Relaxed structures: Pca21 Bi2MoO6(100) on P63/mmc WSe2(0001)

1 cell of Bi2MoO6(100) on 10 of WSe2(0001), with [001] along [1-100]; the film is strained by +4.4% and +1.9% in the plane and −0.8% along its normal. The learned potential PET-MAD placed the film on the substrate, for up to three pairs of terminations. DFT then relaxed up to 6 Å on each side of the interface, with the rest of the substrate held and the rest of the film rigid, and the same atoms of each slab alone.

The interface (28 Bi, 14 Mo, 84 O, 80 Se and 40 W atoms), relaxed in r2SCAN+rVV10:
246
Lattice="0 5.7146 0 -16.4966 0 0 0 0 57.6" pbc="T T F"
Se -14.841 0.946 6.507
Se -11.541 0.946 6.507
Se -8.242 0.946 6.507
Se -4.942 0.946 6.507
Se -1.643 0.946 6.507
Se -16.49 3.803 6.507
Se -13.191 3.803 6.507
Se -9.892 3.803 6.507
Se -6.592 3.803 6.507
Se -3.293 3.803 6.507
W -16.493 1.898 8.171
W -13.194 1.898 8.171
W -9.894 1.898 8.171
W -6.595 1.898 8.171
W -3.296 1.898 8.171
W -14.843 4.755 8.171
W -11.544 4.755 8.171
W -8.245 4.755 8.171
W -4.945 4.755 8.171
W -1.646 4.755 8.171
Se -14.843 0.945 9.831
Se -11.544 0.945 9.831
Se -8.245 0.945 9.831
Se -4.945 0.945 9.831
Se -1.646 0.945 9.831
Se -16.493 3.803 9.831
Se -13.193 3.803 9.831
Se -9.894 3.803 9.831
Se -6.595 3.803 9.831
Se -3.296 3.803 9.831
Se -13.197 1.905 13.147
Se -9.898 1.905 13.147
Se -6.599 1.905 13.147
Se -3.299 1.905 13.147
Se 0 1.905 13.147
Se -14.847 4.762 13.147
Se -11.548 4.762 13.147
Se -8.248 4.762 13.147
Se -4.949 4.762 13.147
Se -1.65 4.762 13.147
W -14.847 0.952 14.813
W -11.548 0.952 14.813
W -8.248 0.952 14.813
W -4.949 0.952 14.813
W -1.65 0.952 14.813
W -13.197 3.81 14.813
W -9.898 3.81 14.813
W -6.599 3.81 14.813
W -3.299 3.81 14.813
W 0 3.81 14.813
Se -13.197 1.905 16.479
Se -9.898 1.905 16.479
Se -6.599 1.905 16.479
Se -3.299 1.905 16.479
Se 0 1.905 16.479
Se -14.847 4.762 16.479
Se -11.548 4.762 16.479
Se -8.248 4.762 16.479
Se -4.949 4.762 16.479
Se -1.65 4.762 16.479
Se -14.847 0.952 19.689
Se -11.548 0.952 19.689
Se -8.248 0.952 19.689
Se -4.949 0.952 19.689
Se -1.65 0.952 19.689
Se -13.197 3.81 19.689
Se -9.898 3.81 19.689
Se -6.599 3.81 19.689
Se -3.299 3.81 19.689
Se 0 3.81 19.689
W -13.197 1.905 21.355
W -9.898 1.905 21.355
W -6.599 1.905 21.355
W -3.299 1.905 21.355
W 0 1.905 21.355
W -14.847 4.762 21.355
W -11.548 4.762 21.355
W -8.248 4.762 21.355
W -4.949 4.762 21.355
W -1.65 4.762 21.355
Se -14.847 0.952 23.021
Se -11.548 0.952 23.021
Se -8.248 0.952 23.021
Se -4.949 0.952 23.021
Se -1.65 0.952 23.021
Se -13.197 3.81 23.021
Se -9.898 3.81 23.021
Se -6.599 3.81 23.021
Se -3.299 3.81 23.021
Se 0 3.81 23.021
Se -16.466 1.941 26.295
Se -13.164 1.934 26.297
Se -9.859 1.942 26.304
Se -6.573 1.952 26.319
Se -3.281 1.95 26.298
Se -14.814 4.803 26.294
Se -11.515 4.796 26.3
Se -8.215 4.808 26.311
Se -4.934 4.814 26.306
Se -1.619 4.808 26.304
W -14.817 0.99 27.969
W -11.511 0.99 27.967
W -8.22 0.994 27.985
W -4.921 1 27.981
W -1.625 1.012 27.967
W -16.452 3.841 27.959
W -13.171 3.839 27.958
W -9.864 3.847 27.968
W -6.572 3.859 27.985
W -3.285 3.856 27.959
Se -16.47 1.945 29.634
Se -13.153 1.935 29.627
Se -9.87 1.953 29.64
Se -3.273 1.972 29.631
Se -14.809 4.799 29.634
Se -11.528 4.79 29.618
Se -8.231 4.804 29.649
Se -4.917 4.81 29.647
Se -1.611 4.802 29.594
Se -6.569 1.952 29.655
O -2.679 0.537 32.186
O -14.707 2.43 32.23
O -10.635 0.44 32.264
O -6.748 5.579 32.461
O -16.344 0.25 32.74
O -8.226 3.245 32.83
Bi -1.595 4.671 32.853
Bi -11.789 4.697 33.197
O -5.066 3.554 33.341
Mo -14.993 1.244 33.414
Mo -6.769 4.147 33.418
Bi -9.266 1.268 33.635
O -13.326 0.505 33.679
Bi -4.026 1.213 33.718
O -10.705 2.581 34.578
O -6.804 1.942 34.715
O -2.611 5.306 34.666
O -15.535 2.217 34.79
O -2.614 2.443 34.786
O -10.721 5.461 34.875
O -7.102 4.817 35.059
O -15.41 5.168 35.125
O -13.266 3.481 35.633
O -4.888 0.47 35.881
Bi -12.062 1.555 35.936
Bi -3.752 4.074 36.065
Mo -6.64 1.054 36.202
Mo -14.978 3.904 36.226
Bi -1.253 1.353 36.252
Bi -9.504 4.243 36.343
O -8.458 0.71 36.573
O -0.242 3.358 36.699
O -6.343 2.367 37.336
O -14.568 1.957 37.363
O -10.803 2.543 37.409
O -2.545 5.238 37.416
O -2.598 2.436 37.579
O -10.79 5.39 37.642
O -14.627 4.802 37.716
O -6.396 5.265 37.825
O -0.213 0.538 38.507
O -8.435 3.506 38.478
Bi -9.543 1.286 38.747
Mo -14.957 1.079 38.841
Bi -1.298 4.067 38.752
Mo -6.683 3.93 38.928
Bi -3.835 1.236 39.006
Bi -12.083 4.162 39.02
O -4.927 3.384 39.222
O -13.219 0.624 39.303
O -6.992 1.91 40.024
O -15.311 2.382 39.967
O -10.851 2.482 40.137
O -2.589 5.252 40.147
O -2.585 2.397 40.331
O -10.845 5.344 40.342
O -6.993 4.766 40.458
O -15.307 5.242 40.516
O -13.213 3.486 41.178
O -4.92 0.532 41.26
Bi -12.089 1.308 41.462
Bi -3.84 4.092 41.472
Mo -6.678 1.072 41.551
Mo -14.955 3.936 41.639
Bi -1.292 1.211 41.726
Bi -9.533 4.15 41.736
O -8.429 0.639 42.001
O -0.211 3.394 41.969
O -6.394 2.406 42.656
O -14.629 1.947 42.765
O -10.789 2.5 42.863
O -2.551 5.263 42.866
O -2.55 2.405 43.039
O -10.788 5.355 43.047
O -14.627 4.802 43.146
O -6.396 5.265 43.255
O -0.213 0.538 43.938
O -8.435 3.506 43.908
Bi -9.543 1.286 44.177
Bi -1.298 4.067 44.182
Mo -14.957 1.079 44.271
Bi -3.835 1.236 44.436
Mo -6.683 3.93 44.359
Bi -12.083 4.162 44.45
O -13.219 0.624 44.733
O -4.927 3.384 44.652
O -15.311 2.382 45.397
O -6.992 1.91 45.454
O -10.851 2.482 45.567
O -2.589 5.252 45.577
O -2.603 2.377 45.807
O -15.328 5.176 45.83
O -10.824 5.38 45.795
O -7.042 4.764 45.877
O -4.895 0.5 46.504
O -13.179 3.533 46.551
Bi -12.177 1.386 46.834
Bi -3.884 4.19 46.936
Mo -6.646 1.041 46.96
Mo -14.983 3.902 47.002
Bi -1.398 1.198 47.185
Bi -9.542 4.412 47.264
O -0.225 3.33 47.395
O -8.38 0.625 47.555
O -6.236 2.328 48.029
O -14.454 2 48.13
O -10.964 2.591 48.343
O -14.743 4.847 48.441
O -2.512 5.27 48.366
O -6.093 5.144 48.488
O -2.544 2.442 48.585
O -10.876 5.399 48.7
O -8.309 3.379 49.428
Bi -1.082 4.105 49.516
Bi -12.273 4.046 49.637
O -0.136 0.681 49.692
Mo -14.911 1.308 49.744
Mo -6.668 4.12 49.809
Bi -9.776 1.762 49.912
O -13.538 0.419 50.429
Bi -3.506 1.907 50.413
O -5.316 3.092 50.448
O -15.044 2.733 50.7
O -10.921 3.15 50.971
O -2.472 3.518 51.07
O -7.024 5.215 51.056

The strained slab of Pca21 Bi2MoO6(100) alone (28 Bi, 14 Mo and 84 O atoms), relaxed in r2SCAN+rVV10:
126
Lattice="0 5.7146 0 -16.4966 0 0 0 0 32" pbc="T T F"
O -2.722 0.741 6.58
O -14.688 2.343 6.558
O -10.675 0.475 6.698
O -6.731 5.625 6.924
O -16.385 0.25 7.22
Bi -1.715 4.818 7.205
O -8.236 3.319 7.311
Bi -11.804 4.741 7.662
Mo -15.006 1.265 7.825
O -5.049 3.584 7.776
Mo -6.765 4.194 7.87
Bi -9.305 1.3 8.061
Bi -4.085 1.333 8.141
O -13.346 0.531 8.154
O -10.727 2.62 9.006
O -6.803 1.983 9.146
O -15.521 2.323 9.146
O -2.608 5.361 9.06
O -2.638 2.501 9.228
O -10.723 5.506 9.319
O -7.072 4.858 9.517
O -15.408 5.256 9.59
O -13.261 3.544 10.062
O -4.879 0.542 10.324
Bi -12.083 1.616 10.378
Bi -3.745 4.137 10.483
Mo -6.637 1.103 10.638
Bi -1.263 1.407 10.669
Mo -14.98 3.967 10.655
Bi -9.495 4.29 10.786
O -8.458 0.752 11.003
O -0.233 3.403 11.12
O -14.566 2.003 11.786
O -6.35 2.422 11.769
O -10.802 2.595 11.841
O -2.526 5.295 11.828
O -2.594 2.492 12.009
O -14.623 4.855 12.146
O -10.78 5.436 12.079
O -6.392 5.318 12.255
O -0.209 0.591 12.937
O -8.431 3.559 12.908
Bi -9.539 1.339 13.177
Bi -1.294 4.12 13.182
Mo -14.954 1.133 13.271
Bi -3.831 1.289 13.436
Mo -6.679 3.983 13.358
Bi -12.079 4.215 13.45
O -13.215 0.677 13.733
O -4.923 3.437 13.652
O -15.307 2.436 14.396
O -6.988 1.963 14.454
O -10.848 2.535 14.567
O -2.585 5.305 14.577
O -2.581 2.45 14.761
O -10.842 5.397 14.771
O -6.989 4.82 14.888
O -15.303 5.295 14.946
O -13.209 3.539 15.608
O -4.917 0.585 15.69
Bi -12.085 1.361 15.892
Bi -3.836 4.146 15.901
Mo -6.674 1.125 15.981
Mo -14.951 3.989 16.069
Bi -1.288 1.264 16.156
Bi -9.529 4.203 16.166
O -8.425 0.692 16.43
O -0.208 3.447 16.399
O -6.39 2.459 17.086
O -14.625 2.001 17.195
O -10.785 2.553 17.292
O -2.548 5.316 17.296
O -2.546 2.458 17.469
O -10.784 5.408 17.477
O -14.623 4.855 17.576
O -6.392 5.318 17.685
O -8.431 3.559 18.338
O -0.209 0.591 18.367
Bi -9.539 1.339 18.607
Bi -1.294 4.12 18.612
Mo -14.954 1.133 18.701
Mo -6.679 3.983 18.788
Bi -3.831 1.289 18.866
Bi -12.079 4.215 18.88
O -4.923 3.437 19.081
O -13.215 0.677 19.163
O -15.307 2.436 19.826
O -6.988 1.963 19.884
O -10.848 2.535 19.997
O -2.585 5.305 20.007
O -2.599 2.43 20.238
O -10.82 5.433 20.225
O -7.038 4.817 20.307
O -15.324 5.229 20.259
O -4.891 0.553 20.934
O -13.175 3.586 20.981
Bi -12.174 1.439 21.264
Mo -6.642 1.094 21.39
Mo -14.98 3.956 21.432
Bi -3.88 4.243 21.366
Bi -1.394 1.252 21.615
Bi -9.538 4.465 21.694
O -0.221 3.383 21.825
O -8.377 0.678 21.985
O -6.233 2.381 22.459
O -14.45 2.053 22.56
O -10.96 2.644 22.773
O -2.508 5.324 22.796
O -14.739 4.9 22.871
O -6.09 5.197 22.918
O -2.54 2.495 23.015
O -10.872 5.452 23.13
O -8.306 3.432 23.858
Bi -1.078 4.158 23.946
O -0.132 0.734 24.122
Bi -12.269 4.099 24.067
Mo -14.907 1.361 24.174
Mo -6.664 4.173 24.239
Bi -9.772 1.815 24.342
Bi -3.502 1.96 24.843
O -13.534 0.472 24.859
O -5.313 3.145 24.878
O -15.04 2.786 25.129
O -10.917 3.203 25.401
O -2.468 3.571 25.5
O -7.02 5.269 25.485
